Relaxed structures from a DFT study of interstitial C near the interface of SiO2 on the polar faces of 4H-SiC

They can include metastable forms and reference structures, such as a clean host or a free molecule. Learned potentials proposed many of the starting structures, and made any amorphous part.

A periodic cell (C92H8O63Si120), relaxed in r2SCAN:
283
Lattice="11.0972 0 0 -0.4268 11.089 0 -0.8096 0.6209 25.9901" pbc="T T T"
C 4.829 10.558 0.07
C 5.599 9.465 0.38
C 4.044 4.67 0.513
C 3.171 7.642 0.639
C 7.916 1.04 0.747
C 0.961 5.306 0.726
C 6.177 6.791 0.695
C 8.322 9 0.673
C 10.808 0.122 0.751
C 4.886 1.793 0.759
C 1.864 2.407 0.77
C 9.993 3.047 0.785
C 7.036 3.877 0.798
C 9.19 6.061 0.809
C 0.199 8.29 0.802
C 2.223 10.592 0.761
Si 2.742 5.867 1.169
Si 3.587 2.981 1.265
Si 5.732 5.097 1.304
Si 7.859 7.301 1.341
Si 4.9 7.989 1.327
Si 7.12 10.3 1.251
Si 4.269 0.171 1.402
Si 1.396 0.694 1.376
Si 6.565 2.194 1.4
Si 0.582 3.59 1.386
Si 8.73 4.318 1.391
Si -0.226 6.59 1.431
Si 1.895 8.838 1.351
Si 10.002 9.497 1.369
Si 9.603 1.371 1.496
C 2.732 5.853 3.131
C 3.587 2.924 3.197
C 5.714 5.111 3.206
C 7.866 7.32 3.227
C 4.87 8.082 3.201
C 1.891 8.816 3.236
C 7.003 10.307 3.158
C 4.009 11.042 3.247
C 1.442 0.683 3.262
C 9.582 1.394 3.332
C 6.583 2.162 3.271
C 0.597 3.619 3.268
C 8.724 4.362 3.267
C -0.233 6.579 3.287
C 9.988 9.526 3.253
Si 2.314 4.141 3.841
Si 4.432 6.341 3.824
Si 6.581 8.568 3.828
Si 6.151 0.438 3.853
Si 3.153 1.201 3.874
Si 0.189 1.907 3.927
Si 8.286 2.642 3.905
Si 5.286 3.394 3.864
Si 10.429 4.853 3.897
Si 7.425 5.596 3.857
Si 1.483 7.081 3.854
Si 9.571 7.809 3.885
Si 3.589 9.312 3.858
Si 0.604 10.038 3.882
Si 8.712 10.755 3.888
C 6.157 0.418 5.749
C 2.324 4.137 5.75
C 7.43 5.601 5.75
C 4.441 6.35 5.729
C 6.578 8.569 5.729
C 3.168 1.18 5.771
C 0.185 1.905 5.801
C 8.286 2.639 5.781
C 5.297 3.387 5.76
C 10.429 4.858 5.776
C 1.48 7.082 5.75
C 9.572 7.813 5.769
C 3.597 9.308 5.755
C 0.608 10.038 5.776
C 8.707 10.759 5.771
Si 1.465 0.675 6.412
Si 9.565 1.401 6.392
Si 6.573 2.142 6.383
Si 3.596 2.902 6.399
Si 0.623 3.637 6.393
Si 8.716 4.368 6.382
Si 5.717 5.118 6.369
Si 2.748 5.853 6.39
Si -0.229 6.585 6.377
Si 7.854 7.332 6.365
Si 4.873 8.073 6.372
Si 1.896 8.805 6.391
Si 9.997 9.537 6.399
Si 7.001 10.281 6.396
Si 4.024 11.03 6.392
C 7.853 7.339 8.241
C 1.468 0.677 8.299
C 9.566 1.395 8.264
C 6.571 2.131 8.266
C 3.602 2.892 8.295
C 0.632 3.635 8.269
C 8.721 4.364 8.258
C 5.717 5.119 8.251
C 2.75 5.85 8.287
C -0.223 6.589 8.253
C 4.878 8.07 8.268
C 1.898 8.804 8.282
C 10.001 9.542 8.284
C 7.005 10.285 8.288
C 4.025 11.027 8.289
Si 6.983 3.864 8.847
Si 9.153 6.121 8.837
Si 7.865 0.922 8.923
Si 4.873 1.658 8.947
Si 1.899 2.408 8.935
Si 10.028 3.112 8.861
Si 4.024 4.616 8.928
Si 1.043 5.354 8.92
Si 6.156 6.838 8.896
Si 3.18 7.573 8.924
Si 0.189 8.308 8.908
Si 8.288 9.052 8.909
Si 5.3 9.79 8.927
Si 2.322 10.529 8.922
Si -0.674 11.272 8.917
C 10.043 3.099 10.722
C 6.978 3.853 10.697
C 9.155 6.124 10.685
C 7.872 0.926 10.834
C 1.9 2.414 10.84
C 4.031 4.615 10.834
C 1.045 5.349 10.829
C 6.16 6.835 10.793
C 3.187 7.574 10.829
C 0.187 8.301 10.798
C 8.29 9.05 10.804
C 5.304 9.788 10.831
C 2.321 10.529 10.809
C -0.675 11.279 10.808
C 4.873 1.655 10.874
Si 8.725 4.359 11.116
Si 1.467 0.679 11.42
Si 5.765 5.097 11.402
Si -0.264 6.567 11.41
Si 7.875 7.304 11.402
Si 1.89 8.804 11.43
Si 10.007 9.547 11.409
Si 9.581 1.43 11.466
Si 6.599 2.167 11.462
Si 3.595 2.905 11.511
Si 0.597 3.627 11.468
Si 2.758 5.85 11.468
Si 4.896 8.065 11.474
Si 7.015 10.283 11.451
Si 4.016 11.002 11.487
C 8.734 4.342 12.841
C 1.475 0.679 13.275
C 5.811 5.083 13.282
C -0.289 6.538 13.312
C 7.896 7.274 13.298
C 1.874 8.8 13.304
C 10.012 9.562 13.278
C 7.019 10.281 13.338
C 9.582 1.456 13.446
C 6.616 2.178 13.395
C 0.561 3.63 13.421
C 2.779 5.863 13.374
C 4.917 8.057 13.416
C 4.016 10.982 13.405
C 3.579 2.922 13.473
Si 7.632 5.441 13.815
Si 8.352 2.882 13.9
Si 10.191 4.797 13.868
Si 4.552 6.301 13.938
Si 1.416 7.077 13.913
Si 9.592 7.819 13.864
Si 0.614 10.048 13.9
Si 8.726 10.78 13.946
Si 6.166 0.426 13.972
Si 3.163 1.147 13.974
Si 0.228 1.877 14.002
Si 5.345 3.414 13.976
Si 6.659 8.53 13.98
Si 3.554 9.219 14.041
Si 2.245 4.197 14.055
C 8.715 4.412 15.165
H 1.255 7.152 15.359
O 9.537 7.95 15.495
O 0.668 10.214 15.546
O 6.053 0.413 15.586
O 2.966 1.019 15.606
O 5.512 3.624 15.607
O 4.796 6.164 15.567
O 6.988 8.567 15.613
O 8.731 10.523 15.579
O 0.451 1.668 15.66
O 1.997 4.478 15.672
O 3.326 8.942 15.657
Si 1.54 0.543 16.238
Si 8.486 9.013 16.151
H 8.694 4.455 16.251
Si 5.192 4.914 16.536
H 10.44 1.8 17.021
Si 6.242 0.735 17.144
Si 2.405 5.129 17.11
O 2.448 6.745 17.102
Si 3.098 8.236 17.116
O 7.471 1.774 17.279
O 3.886 4.568 17.423
O 4.91 1.444 17.745
O 6.286 5.276 17.663
O 8.762 8.961 17.717
O 4.572 8.159 17.763
O 1.236 11.493 17.837
O 10.057 1.559 17.877
O 6.105 10.394 17.867
O 2.125 9.101 18.077
Si 8.643 2.147 18.332
O 1.507 4.571 18.333
O 8.732 3.768 18.494
Si 5.593 9.052 18.629
O 8.963 6.473 18.687
Si 8.404 7.976 18.946
Si 1.495 10.313 18.949
Si 4.576 2.197 19.146
O 6.792 8.056 19.056
O 3.011 2.58 19.256
Si 5.903 5.024 19.262
O 5.508 3.467 19.415
Si 8.724 5.064 19.469
Si 1.9 3.675 19.644
O 0.08 9.978 19.641
O 8.235 1.404 19.708
H 4.854 5.917 19.742
O 4.835 9.531 19.956
O 7.254 5.215 20.134
O 0.545 2.963 20.175
O 2.505 10.662 20.187
O 4.981 1.14 20.288
O 9.065 8.56 20.286
O 9.834 4.852 20.617
Si 4.065 10.743 20.673
Si -0.976 9.658 20.822
O 2.456 4.608 20.874
Si 8.709 1.141 21.223
Si -0.496 3.577 21.269
O 9.297 10.962 21.308
O 9.537 2.456 21.693
O 1.091 6.646 21.778
O 7.365 0.926 22.098
O -0.193 8.98 22.072
Si 1.681 5.184 22.184
O 4.553 10.628 22.213
O 0.42 4.174 22.485
Si 0.212 7.585 22.76
Si 5.664 11.539 22.999
O 9.965 6.76 23.188
O 2.573 5.388 23.513
O 5.285 1.625 23.705
O 8.803 4.455 24.108
O 1.135 7.831 24.076
O 6.318 10.696 24.198
O 9.684 2.008 24.296
O 5.095 5.924 24.305
O 3.911 8.108 24.269
O 6.656 8.228 24.269
O 2.303 10.06 24.325
O 8.8 10.295 24.332
O 0.003 11.305 24.31
O 2.652 1.572 24.38
O 4.171 3.583 24.38
Si 9.579 5.864 24.468
Si 3.715 5.064 24.623
Si 4.173 2.005 24.844
Si 5.314 7.449 24.807
Si 2.425 8.517 24.768
Si 7.368 9.64 24.787
Si 1.5 11.328 24.893
Si 9.628 11.621 24.868
Si 8.757 3.115 25.048
O -0.112 5.641 25.293
O 8.552 6.773 25.349
O 7.396 2.154 25.356
H 5.253 9.647 25.496
H 0.997 3.042 25.663
H 6.236 4.462 25.694
H -0.632 8.867 25.696

A periodic cell (C92H8O63Si120, charge +1, net moment 1 μB), relaxed in r2SCAN:
283
Lattice="11.0972 0 0 -0.4268 11.089 0 -0.8096 0.6209 25.9901" pbc="T T T"
C 4.058 4.626 0.542
C 6.175 6.894 0.632
C 7.99 1.061 0.712
C 4.955 1.642 0.665
C 8.307 9.051 0.683
C 2.365 10.54 0.721
C 10.885 0.114 0.757
C 1.906 2.38 0.782
C 10.04 3.058 0.791
C 7.053 3.909 0.757
C 1.002 5.292 0.795
C 9.226 6.076 0.802
C 0.212 8.287 0.821
C 5.324 9.818 0.779
C 3.072 7.519 0.919
Si 6.622 2.191 1.344
Si 3.645 2.882 1.269
Si 5.754 5.142 1.272
Si 7.893 7.336 1.318
Si 7.071 10.34 1.263
Si 1.486 0.657 1.379
Si 0.619 3.561 1.42
Si 8.761 4.328 1.381
Si 2.755 5.705 1.372
Si 5.017 8.11 1.388
Si 1.857 8.885 1.435
Si 10.003 9.511 1.381
Si 4.06 11.05 1.368
Si 9.658 1.369 1.491
Si -0.202 6.585 1.47
C 6.614 2.155 3.229
C 3.633 2.891 3.189
C 5.745 5.119 3.181
C 2.759 5.801 3.244
C 7.89 7.321 3.211
C 4.884 8.063 3.233
C 7.048 10.315 3.184
C 4.05 11.032 3.242
C 1.488 0.66 3.262
C 9.617 1.386 3.326
C 0.631 3.602 3.29
C 8.752 4.36 3.255
C -0.205 6.572 3.313
C 1.905 8.817 3.287
C 10.013 9.524 3.262
Si 5.328 3.387 3.85
Si 6.622 8.575 3.846
Si 6.187 0.434 3.865
Si 3.2 1.171 3.876
Si 0.221 1.887 3.934
Si 8.315 2.635 3.893
Si 2.346 4.089 3.895
Si 10.455 4.84 3.912
Si 7.455 5.596 3.852
Si 4.47 6.321 3.865
Si 1.5 7.067 3.904
Si 9.593 7.807 3.898
Si 3.616 9.317 3.892
Si 0.618 10.036 3.919
Si 8.739 10.754 3.905
C 5.324 3.382 5.748
C 7.452 5.596 5.743
C 6.599 8.565 5.737
C 6.179 0.418 5.754
C 3.194 1.167 5.772
C 0.209 1.892 5.804
C 8.308 2.632 5.771
C 2.349 4.11 5.779
C 10.452 4.848 5.784
C 4.468 6.341 5.751
C 1.501 7.073 5.779
C 9.591 7.808 5.776
C 3.619 9.302 5.774
C 0.625 10.032 5.798
C 8.731 10.755 5.781
Si 1.489 0.669 6.427
Si 9.585 1.395 6.399
Si 6.597 2.139 6.388
Si 3.626 2.885 6.413
Si 0.642 3.622 6.41
Si 8.735 4.36 6.386
Si 5.744 5.108 6.38
Si 2.771 5.839 6.412
Si -0.213 6.577 6.395
Si 7.873 7.325 6.375
Si 4.895 8.066 6.392
Si 1.914 8.8 6.416
Si 10.013 9.533 6.418
Si 7.023 10.281 6.406
Si 4.048 11.026 6.408
C 7.865 7.333 8.245
C 1.484 0.673 8.307
C 9.58 1.393 8.267
C 6.586 2.128 8.267
C 3.622 2.884 8.303
C 0.645 3.628 8.278
C 8.733 4.359 8.258
C 5.733 5.111 8.256
C 2.764 5.842 8.298
C -0.211 6.583 8.262
C 4.892 8.065 8.277
C 1.912 8.8 8.295
C 10.013 9.537 8.293
C 7.018 10.28 8.292
C 4.041 11.022 8.297
Si 9.163 6.114 8.845
Si 7.877 0.919 8.929
Si 1.914 2.403 8.945
Si 10.039 3.108 8.87
Si 6.996 3.858 8.855
Si 4.039 4.609 8.938
Si 1.054 5.348 8.931
Si 6.168 6.831 8.906
Si 3.192 7.568 8.936
Si 0.199 8.303 8.919
Si 8.299 9.047 8.918
Si 5.313 9.785 8.937
Si 2.336 10.526 8.934
Si -0.662 11.269 8.925
Si 4.889 1.653 8.958
C 10.048 3.098 10.726
C 6.983 3.85 10.703
C 9.159 6.121 10.689
C 7.877 0.925 10.835
C 1.907 2.413 10.844
C 4.038 4.613 10.839
C 1.05 5.346 10.835
C 6.165 6.832 10.798
C 3.191 7.571 10.835
C 0.191 8.298 10.804
C 8.294 9.046 10.807
C 5.309 9.785 10.835
C 2.326 10.527 10.815
C -0.67 11.277 10.811
C 4.881 1.653 10.88
Si 8.73 4.357 11.124
Si 1.47 0.678 11.425
Si 5.77 5.095 11.411
Si -0.261 6.564 11.416
Si 7.88 7.301 11.407
Si 1.893 8.803 11.434
Si 10.011 9.546 11.413
Si 9.584 1.429 11.47
Si 6.605 2.166 11.47
Si 3.6 2.904 11.517
Si 0.601 3.625 11.474
Si 2.762 5.846 11.474
Si 4.899 8.063 11.479
Si 7.019 10.281 11.452
Si 4.02 11 11.492
C 8.733 4.342 12.847
C 1.471 0.681 13.278
C 5.81 5.084 13.29
C -0.292 6.537 13.315
C 7.894 7.274 13.3
C 1.869 8.8 13.304
C 10.01 9.562 13.28
C 7.016 10.281 13.334
C 9.578 1.456 13.443
C 6.614 2.179 13.402
C 0.558 3.63 13.421
C 2.776 5.862 13.377
C 4.91 8.058 13.417
C 4.013 10.982 13.407
C 3.578 2.925 13.473
Si 7.631 5.442 13.822
Si 8.35 2.882 13.905
Si 10.19 4.797 13.873
Si 4.545 6.303 13.941
Si 1.413 7.078 13.912
Si 9.589 7.819 13.865
Si 0.611 10.049 13.9
Si 8.722 10.782 13.942
Si 6.163 0.425 13.969
Si 3.16 1.151 13.97
Si 0.218 1.879 14.005
Si 5.341 3.416 13.981
Si 6.652 8.53 13.972
Si 3.546 9.22 14.043
Si 2.238 4.197 14.058
C 8.715 4.412 15.171
H 1.246 7.157 15.357
O 9.525 7.954 15.495
O 0.662 10.222 15.546
O 6.05 0.4 15.581
O 2.955 1.036 15.599
O 5.495 3.63 15.613
O 4.771 6.171 15.571
O 6.968 8.57 15.604
O 8.721 10.528 15.574
O 0.42 1.671 15.665
O 1.973 4.477 15.673
O 3.298 8.945 15.656
Si 8.466 9.016 16.132
Si 1.527 0.56 16.222
H 8.695 4.454 16.257
Si 5.162 4.919 16.537
Si 6.204 0.74 17.136
H 10.388 1.738 17.114
Si 2.369 5.131 17.111
O 2.396 6.747 17.105
Si 3.03 8.244 17.109
O 7.437 1.772 17.289
O 3.853 4.575 17.423
O 4.87 1.478 17.697
O 6.248 5.285 17.67
O 8.707 8.962 17.701
O 1.653 0.443 17.821
O 4.488 8.174 17.784
O 6.034 10.407 17.885
O 9.992 1.523 17.97
O 2.041 9.108 18.059
O 1.471 4.576 18.34
Si 8.577 2.155 18.367
O 8.693 3.776 18.5
Si 5.526 9.056 18.629
O 8.909 6.476 18.696
Si 8.32 7.972 18.909
Si 1.436 10.339 18.918
O 6.711 8.03 19.015
Si 4.519 2.217 19.096
O 2.942 2.546 19.213
Si 5.841 5.043 19.262
O 5.423 3.493 19.416
Si 8.662 5.069 19.476
Si 1.85 3.646 19.627
O -0.019 10.061 19.555
H 4.801 5.948 19.741
O 8.099 1.478 19.762
O 4.801 9.531 19.985
O 7.192 5.215 20.143
O 4.939 1.153 20.228
O 0.476 2.973 20.171
O 8.938 8.617 20.238
O 2.45 10.653 20.175
O 9.758 4.858 20.642
Si 4.02 10.772 20.634
Si 10.002 9.726 20.707
O 2.462 4.514 20.887
Si 8.612 1.186 21.256
Si -0.559 3.585 21.272
O 9.192 11.002 21.276
O 1.001 6.55 21.519
O 9.474 2.476 21.735
O -0.285 9.002 21.901
Si 1.632 5.166 22.116
O 7.307 0.972 22.21
O 4.493 10.721 22.188
O 0.382 4.17 22.481
Si 0.28 7.633 22.476
Si 5.598 11.535 23.063
O -0.912 6.848 23.255
O 1.547 8.129 23.36
O 2.466 5.487 23.48
O 4.353 8.518 23.814
O 5.186 1.546 23.886
Si 2.794 8.832 24.025
O 8.979 4.505 24.121
O 2.553 10.407 24.071
O 9.851 2.063 24.329
O 4.179 3.777 24.273
O 4.949 6.117 24.29
O 6.865 8.216 24.294
O 8.754 10.42 24.312
O 6.182 10.625 24.265
O 0.047 11.217 24.322
O 2.565 1.751 24.44
Si 9.757 5.913 24.491
Si 3.607 5.226 24.613
Si 5.406 7.609 24.703
Si 4.076 2.272 24.774
Si 7.379 9.7 24.811
Si 1.547 11.395 24.857
Si 9.686 11.647 24.879
Si 8.87 3.149 25.042
O 7.505 2.159 25.305
O 0.072 5.746 25.337
O 8.7 6.787 25.364
C 2.597 8.125 25.648
H 1.017 3.03 25.679
H 6.272 4.505 25.651
H -0.584 8.873 25.714
H 4.499 10.444 25.676

A periodic cell (C92H8O63Si120, charge +1, net moment 1 μB), relaxed in r2SCAN:
283
Lattice="11.0972 0 0 -0.4268 11.089 0 -0.8096 0.6209 25.9901" pbc="T T T"
C 4.046 4.651 0.49
C 4.933 1.643 0.603
C 3.151 7.629 0.618
C 1.877 2.389 0.731
C 0.94 5.309 0.709
C 6.148 6.869 0.668
C 8.271 9.032 0.727
C 5.39 9.846 0.665
C 2.32 10.553 0.715
C 10.834 0.126 0.757
C 7.958 1.05 0.759
C 9.995 3.064 0.79
C 7.021 3.898 0.763
C 9.159 6.086 0.802
C 0.171 8.299 0.789
Si 3.617 2.908 1.21
Si 2.731 5.853 1.165
Si 6.586 2.186 1.344
Si 5.722 5.134 1.282
Si 4.873 8.086 1.296
Si 1.883 8.822 1.338
Si 7.071 10.348 1.343
Si 4.037 11.059 1.315
Si 1.459 0.667 1.358
Si 0.594 3.586 1.373
Si 8.722 4.332 1.388
Si -0.243 6.594 1.427
Si 7.836 7.319 1.366
Si 9.991 9.512 1.385
Si 9.63 1.385 1.509
C 3.615 2.903 3.139
C 2.736 5.848 3.112
C 1.466 0.671 3.237
C 6.584 2.159 3.226
C 0.612 3.614 3.249
C 5.719 5.122 3.179
C 7.861 7.327 3.235
C 4.873 8.092 3.18
C 1.896 8.812 3.219
C 7.031 10.318 3.215
C 4.038 11.033 3.198
C 9.597 1.396 3.335
C 8.725 4.367 3.256
C -0.235 6.58 3.277
C 9.994 9.529 3.256
Si 3.182 1.182 3.836
Si 5.3 3.396 3.836
Si 2.333 4.129 3.814
Si 4.437 6.35 3.807
Si 1.485 7.077 3.846
Si 6.581 8.573 3.844
Si 6.161 0.441 3.862
Si 0.21 1.902 3.918
Si 8.291 2.642 3.891
Si 10.438 4.849 3.888
Si 7.427 5.599 3.857
Si 9.573 7.81 3.891
Si 3.598 9.313 3.851
Si 0.615 10.033 3.878
Si 8.73 10.761 3.914
C 6.162 0.424 5.747
C 3.182 1.175 5.74
C 5.306 3.388 5.733
C 2.338 4.13 5.723
C 7.435 5.601 5.742
C 4.447 6.353 5.712
C 1.486 7.079 5.738
C 6.581 8.57 5.734
C 3.603 9.31 5.744
C 0.199 1.902 5.788
C 8.29 2.638 5.767
C 10.437 4.854 5.764
C 9.577 7.813 5.767
C 0.616 10.035 5.768
C 8.72 10.76 5.783
Si 1.479 0.673 6.402
Si 9.575 1.403 6.392
Si 6.579 2.145 6.38
Si 3.608 2.897 6.382
Si 0.636 3.634 6.382
Si 8.722 4.367 6.376
Si 5.722 5.118 6.36
Si 2.756 5.849 6.378
Si -0.222 6.583 6.374
Si 7.858 7.332 6.368
Si 4.876 8.073 6.372
Si 1.902 8.803 6.388
Si 10.007 9.536 6.405
Si 7.008 10.284 6.4
Si 4.03 11.031 6.389
C 8.727 4.364 8.25
C 5.721 5.118 8.241
C -0.217 6.588 8.247
C 7.857 7.338 8.24
C 1.477 0.676 8.29
C 9.574 1.398 8.26
C 6.577 2.133 8.259
C 3.609 2.89 8.28
C 0.64 3.634 8.258
C 2.755 5.847 8.275
C 4.881 8.07 8.264
C 1.903 8.802 8.277
C 10.008 9.541 8.285
C 7.009 10.286 8.287
C 4.03 11.026 8.284
Si 6.988 3.864 8.843
Si 9.158 6.12 8.835
Si 7.87 0.924 8.922
Si 4.878 1.657 8.943
Si 1.906 2.406 8.929
Si 10.036 3.113 8.858
Si 4.029 4.613 8.92
Si 1.049 5.352 8.916
Si 6.159 6.837 8.894
Si 3.184 7.571 8.921
Si 0.195 8.306 8.909
Si 8.293 9.052 8.911
Si 5.304 9.789 8.927
Si 2.328 10.528 8.921
Si -0.667 11.272 8.915
C 10.048 3.1 10.718
C 6.981 3.853 10.694
C 9.159 6.124 10.683
C 7.875 0.927 10.832
C 1.904 2.413 10.835
C 4.034 4.613 10.827
C 1.048 5.347 10.825
C 6.162 6.834 10.791
C 3.189 7.572 10.827
C 0.191 8.3 10.798
C 8.293 9.05 10.805
C 5.306 9.788 10.831
C 2.324 10.528 10.81
C -0.67 11.279 10.806
C 4.877 1.654 10.871
Si 8.729 4.359 11.116
Si 1.469 0.679 11.423
Si 5.767 5.096 11.401
Si -0.26 6.565 11.41
Si 7.878 7.303 11.401
Si 1.894 8.803 11.432
Si 10.011 9.547 11.41
Si 9.584 1.43 11.465
Si 6.602 2.167 11.461
Si 3.598 2.904 11.508
Si 0.601 3.625 11.468
Si 2.761 5.847 11.465
Si 4.898 8.063 11.474
Si 7.017 10.284 11.453
Si 4.018 11.001 11.49
C 8.736 4.341 12.84
C 1.474 0.68 13.281
C 5.812 5.082 13.283
C -0.287 6.536 13.312
C 7.898 7.274 13.298
C 1.877 8.798 13.309
C 10.015 9.562 13.28
C 7.018 10.282 13.343
C 9.581 1.455 13.445
C 6.617 2.177 13.396
C 0.563 3.628 13.424
C 2.781 5.86 13.372
C 4.917 8.055 13.418
C 4.017 10.982 13.414
C 3.581 2.922 13.471
Si 7.633 5.441 13.815
Si 8.352 2.881 13.898
Si 10.192 4.795 13.869
Si 4.551 6.299 13.939
Si 1.419 7.074 13.913
Si 9.594 7.817 13.863
Si 0.617 10.047 13.903
Si 8.727 10.78 13.947
Si 6.165 0.429 13.981
Si 3.161 1.15 13.977
Si 0.222 1.876 14.013
Si 5.345 3.413 13.975
Si 6.66 8.528 13.98
Si 3.556 9.215 14.049
Si 2.247 4.195 14.054
C 8.715 4.409 15.166
H 1.261 7.145 15.361
O 9.537 7.949 15.496
O 6.047 0.433 15.601
O 2.958 1.035 15.612
O 5.509 3.618 15.611
O 4.788 6.16 15.572
O 6.985 8.566 15.615
O 0.677 10.213 15.552
O 8.731 10.524 15.582
O 0.423 1.658 15.678
O 2.002 4.474 15.675
O 3.341 8.933 15.671
Si 8.485 9.01 16.147
Si 1.533 0.548 16.238
H 8.695 4.449 16.252
Si 5.188 4.908 16.536
H 10.387 1.705 17.147
Si 2.405 5.122 17.112
O 2.447 6.739 17.118
Si 3.087 8.233 17.127
Si 6.213 0.727 17.165
O 7.429 1.774 17.347
O 3.887 4.559 17.433
O 6.281 5.276 17.667
O 8.756 8.955 17.716
O 4.876 1.409 17.801
O 4.538 8.171 17.831
O 1.227 11.505 17.844
O 6.087 10.386 17.883
O 9.992 1.485 18.004
O 2.098 9.1 18.076
O 1.505 4.558 18.336
Si 8.587 2.135 18.411
O 8.722 3.754 18.539
O 8.963 6.466 18.703
Si 5.592 9.051 18.661
Si 8.402 7.971 18.943
Si 1.495 10.321 18.945
O 6.79 8.048 19.069
Si 4.57 2.206 19.181
O 3.01 2.59 19.325
Si 5.89 5.032 19.261
O 5.513 3.47 19.427
Si 8.706 5.066 19.492
Si 1.89 3.695 19.663
H 4.833 5.916 19.741
O 0.097 10 19.678
O 8.127 1.445 19.816
O 4.901 9.557 20.03
O 7.234 5.229 20.147
O 0.538 2.983 20.211
O 2.534 10.665 20.174
O 9.068 8.568 20.28
O 4.991 1.172 20.361
O 9.803 4.853 20.656
Si 4.075 10.76 20.684
Si -0.988 9.67 20.821
O 2.429 4.663 20.882
Si 8.711 1.15 21.281
Si -0.505 3.595 21.3
O 9.277 10.971 21.31
O 9.539 2.459 21.745
O 0.989 6.69 21.731
O -0.252 9.019 22.114
Si 1.633 5.261 22.164
O 7.425 0.861 22.288
O 4.539 10.679 22.27
O 0.413 4.212 22.51
Si 0.118 7.593 22.749
Si 6.027 0.566 23.003
O 9.866 6.774 23.164
O 2.515 5.584 23.485
O 5.267 1.772 23.694
O 8.72 4.492 24.123
O 1.019 7.772 24.094
O 3.943 3.703 24.198
O 3.82 8.098 24.245
O 6.538 8.394 24.233
O 2.143 9.982 24.231
O 2.685 1.451 24.291
O 9.742 2.1 24.322
O 5.074 5.978 24.294
O 8.534 10.515 24.306
O -0.084 11.276 24.318
Si 9.502 5.902 24.465
H 3.929 10.437 24.478
O 5.96 10.798 24.519
Si 3.638 5.203 24.588
Si 4.062 2.209 24.705
Si 5.253 7.513 24.796
Si 2.316 8.461 24.753
Si 9.995 0.604 24.89
Si 7.273 9.696 24.907
Si 1.432 11.274 24.858
Si 8.756 3.157 25.063
C 4.691 10.594 25.212
O 7.437 2.119 25.342
O -0.19 5.661 25.284
O 8.469 6.828 25.334
H 0.979 3.026 25.625
H 6.244 4.511 25.659
H -0.662 8.876 25.684
